Relaxed structures: BaInTaO5

The outermost plane of Ba on both faces of a (110) film of BaInTaO5 was replaced by Ca, Pb or Ra. The film has 32 atoms in its cell. They relaxed, at the in-plane lattice that an earlier step gave it.

A (110) film of BaInTaO5, about 11 Å thick (on the ordered crystal's own axes), relaxed in PBEsol:
32
Lattice="7.7099 0 0 -1.4466 5.8899 0 0 0 22.225" pbc="T T F"
O 1.458 1.106 6.596
O 5.303 2.896 6.564
Ba 5.605 5.373 6.682
O 0.781 3.898 7.134
In 1.41 5.811 7.47
O 4.81 0.263 7.742
Ta 1.186 2.34 8.111
O 7.09 1.688 8.275
Ta 5.136 2.231 8.257
O 3.168 2.56 8.355
O 5.489 4.069 9.015
O 1.791 0.404 9.268
O 1.047 3.263 9.894
In -0.538 4.587 10.065
O 5.185 1.49 10.228
Ba 3.274 4.817 10.239
Ba 1.066 1.697 11.986
O -0.845 5.024 11.997
In 4.878 1.926 12.16
O 3.293 3.251 12.331
O 3.995 0.22 12.957
O 6.561 2.445 13.21
O 1.172 3.954 13.87
O 4.959 4.826 13.95
Ta -0.796 4.283 13.968
Ta 3.154 4.174 14.114
O 0.977 0.361 14.483
In 2.93 0.703 14.755
O 3.559 2.615 15.091
Ba 6.445 1.141 15.543
O 2.882 5.408 15.629
O 6.747 3.617 15.661

A (110) film of BaInTaO5, about 11 Å thick (on the ordered crystal's own axes), with Ca for the outermost Ba, relaxed in PBEsol:
32
Lattice="7.7099 0 0 -1.4466 5.8899 0 0 0 22.0972" pbc="T T F"
O 1.138 0.853 6.639
O 5.176 3.28 6.625
O 0.765 3.795 7.062
Ca 5.42 5.44 7.09
In 1.315 5.742 7.338
O 4.717 0.34 7.526
Ta 1.063 2.248 8.029
O 6.896 1.677 8.189
Ta 4.999 2.297 8.152
O 3.012 2.442 8.172
O 5.317 4.137 9.08
O 1.805 0.229 9.249
O 0.924 3.071 9.84
In -0.618 4.452 10.043
O 4.954 1.579 10.105
Ba 3.02 4.936 10.189
Ba 1.32 1.577 11.908
O -0.614 4.935 11.992
In 4.958 2.062 12.054
O 3.416 3.442 12.257
O 3.982 0.395 12.848
O 6.732 2.377 13.018
O 1.327 4.072 13.925
Ta -0.659 4.217 13.946
O 5.154 4.836 13.908
Ta 3.277 4.266 14.068
O 1.07 0.284 14.571
In 3.025 0.772 14.76
Ca 6.63 1.073 15.007
O 3.574 2.719 15.035
O 6.874 3.234 15.472
O 3.202 5.661 15.458

A (110) film of BaInTaO5, about 11 Å thick (on the ordered crystal's own axes), with Pb for the outermost Ba, relaxed in PBEsol:
32
Lattice="7.7099 0 0 -1.4466 5.8899 0 0 0 22.0972" pbc="T T F"
O 5.221 3.008 6.541
O 1.448 1.056 6.56
Pb 5.475 5.263 6.796
O 0.845 3.819 7.08
In 1.398 5.739 7.347
O 4.804 0.259 7.653
Ta 1.184 2.262 8.053
O 7.056 1.678 8.215
Ta 5.112 2.215 8.202
O 3.165 2.512 8.325
O 5.469 4.15 8.92
O 1.854 0.338 9.222
O 1.044 3.189 9.858
In -0.52 4.531 9.981
O 5.179 1.591 10.167
Ba 3.21 4.854 10.175
Ba 1.13 1.659 11.922
O -0.839 4.923 11.93
In 4.86 1.983 12.116
O 3.296 3.325 12.239
O 3.932 0.286 12.875
O 6.581 2.364 13.177
O 1.175 4.002 13.772
Ta -0.772 4.299 13.895
O 4.994 4.836 13.882
Ta 3.156 4.252 14.044
O 0.983 0.365 14.444
In 2.942 0.774 14.75
O 3.495 2.695 15.017
Pb 6.574 1.25 15.301
O 2.891 5.457 15.537
O 6.828 3.506 15.556

A (110) film of BaInTaO5, about 11 Å thick (on the ordered crystal's own axes), with Ra for the outermost Ba, relaxed in PBEsol:
32
Lattice="7.7099 0 0 -1.4466 5.8899 0 0 0 22.0972" pbc="T T F"
O 1.507 1.14 6.527
O 5.318 2.794 6.479
Ra 5.597 5.37 6.49
O 0.791 3.909 7.062
In 1.416 5.818 7.431
O 4.813 0.237 7.733
Ta 1.204 2.354 8.051
O 7.118 1.689 8.213
Ta 5.152 2.216 8.204
O 3.191 2.569 8.315
O 5.512 4.065 8.911
O 1.79 0.432 9.216
O 1.067 3.3 9.823
In -0.537 4.604 9.985
O 5.235 1.497 10.183
Ba 3.315 4.807 10.189
Ba 1.025 1.707 11.908
O -0.895 5.017 11.914
In 4.877 1.91 12.112
O 3.273 3.213 12.275
O 3.996 0.191 12.882
O 6.538 2.449 13.186
O 1.149 3.945 13.782
Ta -0.812 4.298 13.893
O 4.932 4.825 13.884
Ta 3.136 4.16 14.046
O 0.973 0.387 14.364
In 2.924 0.696 14.666
O 3.549 2.604 15.035
Ra 6.453 1.143 15.608
O 6.732 3.72 15.618
O 2.833 5.374 15.57
